Relaxed surfaces of Hg4TeSe2S (I-42m)

Miller indices refer to the conventional cell with roughly a = 6.3 Å, c = 12.6 Å. A slab's termination, or an adsorbate's site, needn't be the most stable one. Unless it was free, the lattice is the bulk crystal's, which may come from another functional.

A (001) slab (8 Hg, 2 S, 4 Se and 2 Te atoms), relaxed in RPBE with the first 10 atoms held:
16
Lattice="6.392 0 0 0 6.392 0 0 0 26.991" pbc="T T F"
Hg 1.698 1.698 10.296
Hg 4.694 4.694 10.296
Te 0 0 11.896
S 3.196 3.196 11.896
Hg 4.694 1.698 13.495
Hg 1.698 4.694 13.495
Se 3.196 0 15.079
Se 0 3.196 15.079
Hg 1.498 1.498 16.662
Hg 4.894 4.894 16.662
Hg 1.545 4.847 8.408
Se 3.349 0.148 8.646
Se 6.244 3.043 8.646
S 0.135 6.257 18.241
Te 2.99 3.402 18.426
Hg 4.856 1.536 18.582

A (001) slab with N added as an adsorbate (8 Hg, 1 N, 2 S, 4 Se and 2 Te atoms), relaxed in RPBE with the first 11 atoms held:
17
Lattice="6.392 0 0 0 6.392 0 0 0 26.991" pbc="T T F"
Hg 1.545 4.847 7.158
Se 3.349 0.148 7.396
Se 6.244 3.043 7.396
Hg 1.698 1.698 9.046
Hg 4.694 4.694 9.046
Te 0 0 10.646
S 3.196 3.196 10.646
Hg 4.694 1.698 12.245
Hg 1.698 4.694 12.245
Se 3.196 0 13.829
Se 0 3.196 13.829
Hg 1.666 1.653 15.421
Hg 4.739 4.726 15.421
S 0.343 6.049 16.924
Te 2.844 3.548 17.331
Hg 4.677 1.715 18.095
N 6.179 0.213 18.312

A (001) slab with N added as an adsorbate (8 Hg, 1 N, 2 S, 4 Se and 2 Te atoms), relaxed in RPBE with the first 11 atoms held:
17
Lattice="6.392 0 0 0 6.392 0 0 0 26.991" pbc="T T F"
Hg 1.545 4.847 7.158
Se 3.349 0.148 7.396
Se 6.244 3.043 7.396
Hg 1.698 1.698 9.046
Hg 4.694 4.694 9.046
Te 0 0 10.646
S 3.196 3.196 10.646
Hg 4.694 1.698 12.245
Hg 1.698 4.694 12.245
Se 3.196 0 13.829
Se 0 3.196 13.829
Hg 4.587 4.541 15.349
Hg 1.555 1.52 15.465
S 0.335 5.976 16.974
Te 2.721 3.591 17.323
N 1.235 4.922 17.778
Hg 5.738 1.991 21.281

A (001) slab with N added as an adsorbate (8 Hg, 1 N, 2 S, 4 Se and 2 Te atoms), relaxed in RPBE with the first 11 atoms held:
17
Lattice="6.392 0 0 0 6.392 0 0 0 26.991" pbc="T T F"
Hg 4.856 1.536 7.159
Te 2.99 3.402 7.315
S 0.135 6.257 7.5
Hg 1.498 1.498 9.079
Hg 4.894 4.894 9.079
Se 3.196 0 10.662
Se 0 3.196 10.662
Hg 4.694 1.698 12.245
Hg 1.698 4.694 12.245
Te 0 0 13.845
S 3.196 3.196 13.845
N 3.185 3.207 15.411
Hg 1.441 1.336 16.006
Hg 5.056 4.951 16.006
Se 3.381 0.123 17.577
Se 6.269 3.011 17.577
Hg 1.765 4.627 17.736

A (001) slab (8 Hg, 2 S, 4 Se and 2 Te atoms), relaxed in RPBE with the first 11 atoms held:
16
Lattice="6.392 0 0 0 6.392 0 0 0 26.991" pbc="T T F"
Hg 1.545 4.847 7.158
Se 3.349 0.148 7.396
Se 6.244 3.043 7.396
Hg 1.698 1.698 9.046
Hg 4.694 4.694 9.046
Te 0 0 10.646
S 3.196 3.196 10.646
Hg 4.694 1.698 12.245
Hg 1.698 4.694 12.245
Se 3.196 0 13.829
Se 0 3.196 13.829
Hg 1.59 1.544 15.422
Hg 4.848 4.802 15.422
S 0.137 6.255 16.935
Te 2.998 3.394 17.223
Hg 4.869 1.523 17.314

A (001) slab with H added as an adsorbate (1 H, 8 Hg, 2 S, 4 Se and 2 Te atoms), relaxed in RPBE with the first 11 atoms held:
17
Lattice="6.392 0 0 0 6.392 0 0 0 26.991" pbc="T T F"
Hg 1.545 4.847 7.158
Se 3.349 0.148 7.396
Se 6.244 3.043 7.396
Hg 1.698 1.698 9.046
Hg 4.694 4.694 9.046
Te 0 0 10.646
S 3.196 3.196 10.646
Hg 4.694 1.698 12.245
Hg 1.698 4.694 12.245
Se 3.196 0 13.829
Se 0 3.196 13.829
Hg 1.861 1.806 15.162
Hg 4.605 4.566 15.602
Te 2.513 3.173 17.543
Hg 4.206 1.481 18.706
S 5.765 0.031 19.786
H 4.8 5.765 20.474

A (001) slab with H added as an adsorbate (1 H, 8 Hg, 2 S, 4 Se and 2 Te atoms), relaxed in RPBE with the first 11 atoms held:
17
Lattice="6.392 0 0 0 6.392 0 0 0 26.991" pbc="T T F"
Hg 1.545 4.847 7.158
Se 3.349 0.148 7.396
Se 6.244 3.043 7.396
Hg 1.698 1.698 9.046
Hg 4.694 4.694 9.046
Te 0 0 10.646
S 3.196 3.196 10.646
Hg 4.694 1.698 12.245
Hg 1.698 4.694 12.245
Se 3.196 0 13.829
Se 0 3.196 13.829
Hg 1.927 1.888 15.246
Hg 4.504 4.465 15.246
Te 2.877 3.515 17.506
Hg 4.505 1.887 18.845
S 5.976 0.416 20.022
H 5.546 0.846 21.232

A (001) slab with H added as an adsorbate (1 H, 8 Hg, 2 S, 4 Se and 2 Te atoms), relaxed in RPBE with the first 11 atoms held:
17
Lattice="6.392 0 0 0 6.392 0 0 0 26.991" pbc="T T F"
Hg 4.856 1.536 7.159
Te 2.99 3.402 7.315
S 0.135 6.257 7.5
Hg 1.498 1.498 9.079
Hg 4.894 4.894 9.079
Se 3.196 0 10.662
Se 0 3.196 10.662
Hg 4.694 1.698 12.245
Hg 1.698 4.694 12.245
Te 0 0 13.845
S 3.196 3.196 13.845
H 4.149 4.15 14.01
Hg 1.495 1.525 16.07
Hg 5.382 5.412 16.325
Se 3.622 0.409 17.818
Se 0.075 3.372 17.787
Hg 1.986 4.945 18.048

A (001) slab with O added as an adsorbate (8 Hg, 1 O, 2 S, 4 Se and 2 Te atoms), relaxed in RPBE with the first 11 atoms held:
17
Lattice="6.392 0 0 0 6.392 0 0 0 26.991" pbc="T T F"
Hg 1.545 4.847 7.158
Se 3.349 0.148 7.396
Se 6.244 3.043 7.396
Hg 1.698 1.698 9.046
Hg 4.694 4.694 9.046
Te 0 0 10.646
S 3.196 3.196 10.646
Hg 4.694 1.698 12.245
Hg 1.698 4.694 12.245
Se 3.196 0 13.829
Se 0 3.196 13.829
Hg 1.744 1.752 15.419
Hg 4.698 4.71 15.453
S 0.228 6.214 16.79
Hg 4.926 1.506 17.403
Te 3.014 3.406 17.41
O 0.907 5.533 17.982

A (001) slab with O added as an adsorbate (8 Hg, 1 O, 2 S, 4 Se and 2 Te atoms), relaxed in RPBE with the first 11 atoms held:
17
Lattice="6.392 0 0 0 6.392 0 0 0 26.991" pbc="T T F"
Hg 1.545 4.847 7.158
Se 3.349 0.148 7.396
Se 6.244 3.043 7.396
Hg 1.698 1.698 9.046
Hg 4.694 4.694 9.046
Te 0 0 10.646
S 3.196 3.196 10.646
Hg 4.694 1.698 12.245
Hg 1.698 4.694 12.245
Se 3.196 0 13.829
Se 0 3.196 13.829
Hg 1.312 1.269 15.241
Hg 4.797 4.749 15.514
S 0.156 6.191 17.011
O 1.786 2.752 17.147
Hg 5.166 1.678 17.602
Te 3.323 3.675 17.773

A (001) slab with O added as an adsorbate (8 Hg, 1 O, 2 S, 4 Se and 2 Te atoms), relaxed in RPBE with the first 11 atoms held:
17
Lattice="6.392 0 0 0 6.392 0 0 0 26.991" pbc="T T F"
Hg 1.545 4.847 7.158
Se 3.349 0.148 7.396
Se 6.244 3.043 7.396
Hg 1.698 1.698 9.046
Hg 4.694 4.694 9.046
Te 0 0 10.646
S 3.196 3.196 10.646
Hg 4.694 1.698 12.245
Hg 1.698 4.694 12.245
Se 3.196 0 13.829
Se 0 3.196 13.829
Hg 1.712 1.636 15.436
Hg 4.76 4.687 15.437
S 0.299 6.101 16.78
Te 2.837 3.557 17.289
Hg 5.235 1.167 17.817
O 3.898 2.502 18.599

A (001) slab with CO added as an adsorbate (1 C, 8 Hg, 1 O, 2 S, 4 Se and 2 Te atoms), relaxed in RPBE with the first 11 atoms held:
18
Lattice="6.392 0 0 0 6.392 0 0 0 26.991" pbc="T T F"
Hg 4.856 1.536 7.159
Te 2.99 3.402 7.315
S 0.135 6.257 7.5
Hg 1.498 1.498 9.079
Hg 4.894 4.894 9.079
Se 3.196 0 10.662
Se 0 3.196 10.662
Hg 4.694 1.698 12.245
Hg 1.698 4.694 12.245
Te 0 0 13.845
S 3.196 3.196 13.845
Hg 1.707 1.663 15.465
Hg 4.728 4.685 15.465
Se 3.361 0.136 17.113
Se 6.255 3.03 17.112
Hg 1.561 4.83 17.35
C 6.099 0.292 20.775
O 5.453 0.911 21.482

A (001) slab with CO added as an adsorbate (1 C, 8 Hg, 1 O, 2 S, 4 Se and 2 Te atoms), relaxed in RPBE with the first 11 atoms held:
18
Lattice="6.392 0 0 0 6.392 0 0 0 26.991" pbc="T T F"
Hg 1.545 4.847 7.158
Se 3.349 0.148 7.396
Se 6.244 3.043 7.396
Hg 1.698 1.698 9.046
Hg 4.694 4.694 9.046
Te 0 0 10.646
S 3.196 3.196 10.646
Hg 4.694 1.698 12.245
Hg 1.698 4.694 12.245
Se 3.196 0 13.829
Se 0 3.196 13.829
Hg 1.589 1.558 15.429
Hg 4.84 4.811 15.426
S 0.152 6.244 16.937
Te 3.014 3.382 17.242
Hg 4.892 1.511 17.337
C 0.101 3.601 20.874
O 0.565 4.36 21.587

A (001) slab with Hg2STe beyond the crystal's formula (10 Hg, 3 S, 4 Se and 3 Te atoms), relaxed in r2SCAN+rVV10:
20
Lattice="6.1813 0 0 0 6.1813 0 0 0 29.688" pbc="T T F"
Hg 1.433 1.457 8.467
Te 3.276 3.32 8.47
S 5.973 5.977 8.748
Hg 4.586 1.457 10.191
Hg 1.445 4.606 10.252
Se 2.971 0.058 11.779
Se 6.175 2.983 11.776
Hg 4.545 4.587 13.086
Hg 1.638 1.694 13.507
S 3.091 3.25 14.844
Te 0 6.086 14.844
Hg 4.543 1.694 16.181
Hg 1.637 4.587 16.603
Se 3.21 0.058 17.909
Se 0.006 2.983 17.912
Hg 4.736 4.606 19.437
Hg 1.595 1.457 19.497
S 0.208 5.977 20.94
Hg 4.748 1.457 21.221
Te 2.905 3.32 21.218

A (001) slab with Hg2Se2 beyond the crystal's formula (10 Hg, 2 S, 6 Se and 2 Te atoms), relaxed in r2SCAN+rVV10:
20
Lattice="6.1813 0 0 0 6.1813 0 0 0 29.6395" pbc="T T F"
Hg 1.55 4.648 8.44
Se 3.295 0.185 8.574
Se 6.004 2.913 8.582
Hg 1.592 1.545 10.164
Hg 4.661 4.621 10.192
S 3.054 3.143 11.644
Te 0.014 0.027 11.886
Hg 4.421 1.76 13.247
Hg 1.687 4.448 13.346
Se 6.144 3.085 14.835
Se 3.128 6.176 14.805
Hg 1.403 1.357 16.293
Hg 4.851 4.851 16.393
Te 3.077 3.117 17.754
S 0.037 0.052 17.995
Hg 4.61 1.531 19.448
Hg 1.498 4.635 19.475
Se 5.977 3.276 21.065
Se 3.268 6.003 21.058
Hg 1.541 1.558 21.199

A (001) slab with Hg2S2 beyond the crystal's formula (18 Hg, 6 S, 8 Se and 4 Te atoms), relaxed in r2SCAN+rVV10:
36
Lattice="6.1813 0 0 0 12.3626 0 0 0 29.688" pbc="T T F"
Te 3.361 2.841 8.378
Hg 1.485 4.663 8.443
S 0.129 12.208 8.59
S 6.005 6.294 8.78
Hg 1.417 1.43 9.954
Hg 4.607 4.525 10.234
Hg 4.683 12.052 10.228
Hg 1.079 7.315 10.699
Se 6.072 9.431 11.608
Se 0.073 3.05 11.737
Se 3.17 6.209 11.776
Se 2.903 0.063 11.912
Hg 4.644 1.514 13.318
Hg 1.681 4.525 13.252
Hg 4.703 7.935 13.284
Hg 1.6 10.347 13.324
Te 0.211 0 14.844
S 3.195 3.126 14.791
Te 0.052 6.181 14.844
S 3.195 9.237 14.897
Hg 1.6 2.016 16.364
Hg 4.703 4.428 16.404
Hg 1.681 7.838 16.436
Hg 4.644 10.848 16.37
Se 2.903 12.299 17.776
Se 3.17 6.154 17.912
Se 0.073 9.313 17.951
Se 6.072 2.932 18.08
Hg 1.079 5.048 18.989
Hg 4.683 0.31 19.46
Hg 4.607 7.838 19.454
Hg 1.417 10.932 19.734
S 6.005 6.069 20.908
S 0.129 0.155 21.098
Hg 1.485 7.699 21.245
Te 3.361 9.521 21.31

A (001) slab with Hg6Se4 beyond the crystal's formula (14 Hg, 2 S, 8 Se and 2 Te atoms), relaxed in r2SCAN+rVV10:
26
Lattice="6.1813 0 0 0 12.3626 0 0 0 23.478" pbc="T T F"
Hg 5.888 12.143 6.377
Hg 1.357 1.48 8.337
Hg 1.399 7.684 8.43
Se 5.892 3.306 8.556
Se 3.197 6.022 8.562
Se 5.88 9.445 8.573
Se 3.195 12.21 8.576
Hg 1.547 4.556 10.127
Hg 1.524 10.775 10.133
Hg 4.452 1.692 10.173
Hg 4.426 7.833 10.219
Te 6.06 0 11.739
S 2.932 3.079 11.739
Te 6.1 6.181 11.739
S 2.932 9.283 11.739
Hg 1.524 1.588 13.345
Hg 4.426 4.529 13.259
Hg 4.452 10.67 13.305
Hg 1.547 7.807 13.351
Se 3.195 0.153 14.902
Se 5.88 2.917 14.905
Se 3.197 6.341 14.915
Se 5.892 9.057 14.922
Hg 1.399 4.679 15.048
Hg 1.357 10.883 15.141
Hg 5.888 0.219 17.101

A (001) slab with C added as an adsorbate (1 C, 8 Hg, 2 S, 4 Se and 2 Te atoms), relaxed in RPBE with the first 11 atoms held:
17
Lattice="6.392 0 0 0 6.392 0 0 0 26.991" pbc="T T F"
Hg 1.545 4.847 7.158
Se 3.349 0.148 7.396
Se 6.244 3.043 7.396
Hg 1.698 1.698 9.046
Hg 4.694 4.694 9.046
Te 0 0 10.646
S 3.196 3.196 10.646
Hg 4.694 1.698 12.245
Hg 1.698 4.694 12.245
Se 3.196 0 13.829
Se 0 3.196 13.829
Hg 4.869 4.847 15.412
Hg 1.481 1.705 15.531
C 2.3 0.983 17.461
Te 3.854 5.916 17.789
S 1.702 1.585 18.85
Hg 6.274 4.64 22.082

A (001) slab with C added as an adsorbate (1 C, 8 Hg, 2 S, 4 Se and 2 Te atoms), relaxed in RPBE with the first 11 atoms held:
17
Lattice="6.392 0 0 0 6.392 0 0 0 26.991" pbc="T T F"
Hg 4.856 1.536 7.159
Te 2.99 3.402 7.315
S 0.135 6.257 7.5
Hg 1.498 1.498 9.079
Hg 4.894 4.894 9.079
Se 3.196 0 10.662
Se 0 3.196 10.662
Hg 4.694 1.698 12.245
Hg 1.698 4.694 12.245
Te 0 0 13.845
S 3.196 3.196 13.845
Hg 1.679 1.721 15.499
Hg 4.671 4.713 15.499
Se 1.944 2.045 18.206
Se 4.347 4.448 18.206
C 3.144 3.248 18.643
Hg 6.387 0.005 22.21

A (001) slab with C added as an adsorbate (1 C, 8 Hg, 2 S, 4 Se and 2 Te atoms), relaxed in RPBE with the first 11 atoms held:
17
Lattice="6.392 0 0 0 6.392 0 0 0 26.991" pbc="T T F"
Hg 4.856 1.536 7.159
Te 2.99 3.402 7.315
S 0.135 6.257 7.5
Hg 1.498 1.498 9.079
Hg 4.894 4.894 9.079
Se 3.196 0 10.662
Se 0 3.196 10.662
Hg 4.694 1.698 12.245
Hg 1.698 4.694 12.245
Te 0 0 13.845
S 3.196 3.196 13.845
Hg 1.367 1.586 15.587
Hg 4.386 4.325 15.737
Hg 5.964 5.608 17.528
C 1.597 2.182 17.667
Se 2.387 3.748 18.152
Se 0.885 1.064 18.974

A (001) slab with C added as an adsorbate (1 C, 8 Hg, 2 S, 4 Se and 2 Te atoms), relaxed in RPBE with the first 11 atoms held:
17
Lattice="6.392 0 0 0 6.392 0 0 0 26.991" pbc="T T F"
Hg 1.545 4.847 7.158
Se 3.349 0.148 7.396
Se 6.244 3.043 7.396
Hg 1.698 1.698 9.046
Hg 4.694 4.694 9.046
Te 0 0 10.646
S 3.196 3.196 10.646
Hg 4.694 1.698 12.245
Hg 1.698 4.694 12.245
Se 3.196 0 13.829
Se 0 3.196 13.829
Hg 1.96 1.817 15.175
Hg 5.641 4.438 16.028
Te 2.519 2.914 17.635
Hg 4.102 0.781 17.85
C 5.414 5.487 17.941
S 6.192 5.067 19.289

A (100) slab (16 Hg, 4 S, 8 Se and 4 Te atoms), relaxed in r2SCAN+rVV10 with the first 12 atoms held:
32
Lattice="6.1813 0 0 0 12.323 0 0 0 26.6226" pbc="T T F"
Te 0 0 11.87
Se 3.091 3.081 11.87
S 0 6.162 11.87
Se 3.091 9.242 11.87
Hg 1.441 4.609 13.311
Hg 4.74 7.714 13.311
Hg 4.532 1.553 13.52
Hg 1.65 10.77 13.52
S 3.091 0 14.961
Se 0 3.081 14.961
Te 3.091 6.162 14.961
Se 0 9.242 14.961
Hg 2.896 9.647 6.654
Hg 4.596 7.789 8.39
Hg 4.625 1.597 8.594
Te 2.812 5.862 8.609
Se 0.177 3.318 8.688
S 2.96 12.277 8.726
Se 0.195 9.468 8.763
Hg 1.569 1.613 10.229
Hg 4.487 10.785 10.211
Hg 4.68 4.7 10.398
Hg 1.494 7.687 10.363
Hg 1.505 1.427 16.442
Hg 4.62 10.906 16.442
Hg 1.482 7.802 16.635
Hg 4.724 4.613 16.652
Se 2.466 9.928 18.017
Se 3.311 2.8 18.068
S 6.16 6.222 18.105
Hg 1.616 4.553 18.213
Te 0.579 11.682 18.171

A (101) slab (24 Hg, 6 S, 12 Se and 6 Te atoms), relaxed in r2SCAN+rVV10 with the first 22 atoms held:
48
Lattice="7.5544 0 0 -2.4966 11.2806 0 0 0 30.8355" pbc="T T F"
Hg 2.58 4.038 11.866
Hg 5.109 9.678 11.866
Se 6.274 0.574 12.655
Se 1.248 6.214 12.655
Hg 6.292 5.532 13.258
Hg 1.266 11.173 13.258
Te 2.497 2.268 14.036
Te 5.025 7.908 14.036
Hg -0.12 1.633 14.815
Hg 2.409 7.273 14.815
Se 6.274 3.961 15.418
Se 1.248 9.602 15.418
Hg 3.763 3.508 16.207
Hg -1.263 9.148 16.207
S 7.522 0.014 16.799
S 2.497 5.655 16.799
Hg 0.051 5.172 17.391
Hg 2.58 10.812 17.391
Se 3.745 1.708 18.18
Se -1.281 7.348 18.18
Hg 1.234 1.026 18.783
Hg 3.763 6.666 18.783
Se -1.014 10.09 7.126
Hg 4.476 11.188 7.861
Te -0.058 7.007 8.24
Te 4.961 1.604 8.264
Hg 0.745 4.609 8.973
Hg 0.379 11.215 8.965
Hg 5.22 6.682 9.802
Se 3.68 8.74 9.792
Se 1.362 2.457 10.041
Hg 1.285 7.961 10.626
Hg 6.218 2.277 10.654
S 5.031 4.595 11.223
S 0.022 10.143 11.287
Te 0.001 3.421 19.622
Te 2.745 9.185 19.649
Hg 0.119 8.525 20.103
Hg 4.839 2.964 20.234
Se -1.593 10.605 20.868
Se 3.895 5.241 21.07
Hg 1.301 5.269 21.219
Hg 2.896 0.407 21.785
S 0.256 7.176 22.368
S 4.932 1.369 22.453
Hg 3.303 10.37 22.632
Hg 5.491 7.376 22.769
Se 3.432 8.198 23.804

A (314) slab (28 Hg, 7 S, 14 Se and 7 Te atoms), relaxed in r2SCAN+rVV10 with the first 24 atoms held:
56
Lattice="7.5544 0 0 -2.4966 18.8812 0 0 0 25.1425" pbc="T T F"
Hg 1.266 5.595 10.431
Te 0 8.094 10.48
Hg 3.795 15.309 10.543
S 2.529 17.535 10.48
Hg 0.084 17.247 11.187
Se 1.248 0.677 11.305
Se 3.777 10.118 11.305
Hg 4.938 7.715 11.41
Hg 6.292 0.202 12.082
Te 5.025 2.701 12.131
S 0 12.142 12.131
Hg 1.266 9.916 12.193
Hg 5.109 11.853 12.838
Se 1.248 4.725 12.956
Se 3.777 14.165 12.956
Hg 2.409 2.322 13.061
Hg 1.266 13.689 13.732
Hg 6.292 4.522 13.844
S 5.025 6.748 13.781
Te 0 16.189 13.781
Hg 2.58 6.46 14.488
Se 1.248 8.772 14.607
Se 3.777 18.212 14.607
Hg 4.938 15.81 14.711
Te 0.036 0.277 6.855
S 2.715 9.618 7.153
Se 3.817 2.109 7.818
Se -1.169 11.64 7.835
Hg 0.484 9.747 8.247
Hg -1.655 17.062 8.158
Hg 3.36 7.707 8.309
Hg 5.338 0.127 8.477
Te 2.648 13.741 8.528
S 0.175 4.136 8.697
Hg 1.448 1.963 8.947
Hg 4.011 11.347 8.914
Hg 5.482 3.401 9.38
Hg 0.357 12.804 9.677
Se 3.896 5.835 9.798
Se -1.137 15.323 9.824
S 2.512 1.145 15.364
Te 5.009 10.721 15.429
Hg 0.003 1.397 15.596
Hg 6.297 8.107 15.622
Hg 2.185 10.9 15.714
Hg 1.255 17.593 15.814
Hg 3.609 3.131 16.297
Se 6.312 3.483 16.339
Hg -1.329 12.897 16.448
Se 1.323 13.161 16.398
Te 2.947 5.59 17.216
S -1.999 15.187 17.151
Hg 0.314 5.829 17.504
Hg 3.36 15.805 17.758
Se 5.992 7.352 18.027
Se 1.362 17.068 18.292

A (314) slab (28 Hg, 7 S, 14 Se and 7 Te atoms), relaxed in r2SCAN+rVV10 with the first 24 atoms held:
56
Lattice="7.5544 0 0 -2.4966 18.8812 0 0 0 25.1685" pbc="T T F"
Hg 0.084 9.152 10.431
Se 3.777 2.024 10.549
Se -1.248 11.464 10.549
Hg 2.442 18.502 10.654
Hg 3.795 10.988 11.325
Hg 1.266 1.821 11.437
S 0 4.047 11.374
Te 2.529 13.488 11.374
Hg 5.109 3.759 12.082
Se 3.777 6.071 12.2
Se -1.248 15.511 12.2
Hg -0.087 13.108 12.305
Hg 1.266 5.595 12.976
Te 0 8.094 13.025
S 2.529 17.535 13.025
Hg 3.795 15.309 13.087
Hg 0.084 17.247 13.732
Se 1.248 0.677 13.85
Se 3.777 10.118 13.85
Hg 4.938 7.715 13.955
Hg 6.292 0.202 14.626
Te 5.025 2.701 14.675
Hg 1.266 9.916 14.738
S 0 12.142 14.675
Se 6.359 3.691 7.122
Se 1.357 13.055 7.081
Te 2.508 5.643 7.756
S 5.158 14.868 7.948
Hg 7.118 1.691 8.277
Hg 2.106 11.091 8.3
Hg 4.099 3.563 8.443
Hg -0.858 12.997 8.463
Se 6.407 7.613 8.697
Se 1.413 17.015 8.729
Hg 2.83 14.812 8.89
Hg 0.127 5.332 9.129
Hg -0.841 16.071 9.522
Hg 4.131 6.872 9.67
S 2.618 9.329 9.765
Te -2.361 18.627 9.938
Se 1.423 4.504 15.438
Se 3.75 14.01 15.439
Hg 6.413 4.877 15.712
Hg 5.178 11.572 15.717
Hg 1.051 14.146 15.676
Hg 2.196 1.668 15.987
Hg 2.471 6.649 16.379
S 5.09 6.841 16.373
Hg 4.945 15.999 16.449
Te 0.149 16.512 16.534
Se 1.597 8.899 17.22
Se 4.409 18.454 17.201
Hg -0.927 8.994 17.488
Hg 4.663 0.397 17.794
Te 4.748 10.715 18.231
S 2.743 1.614 18.301
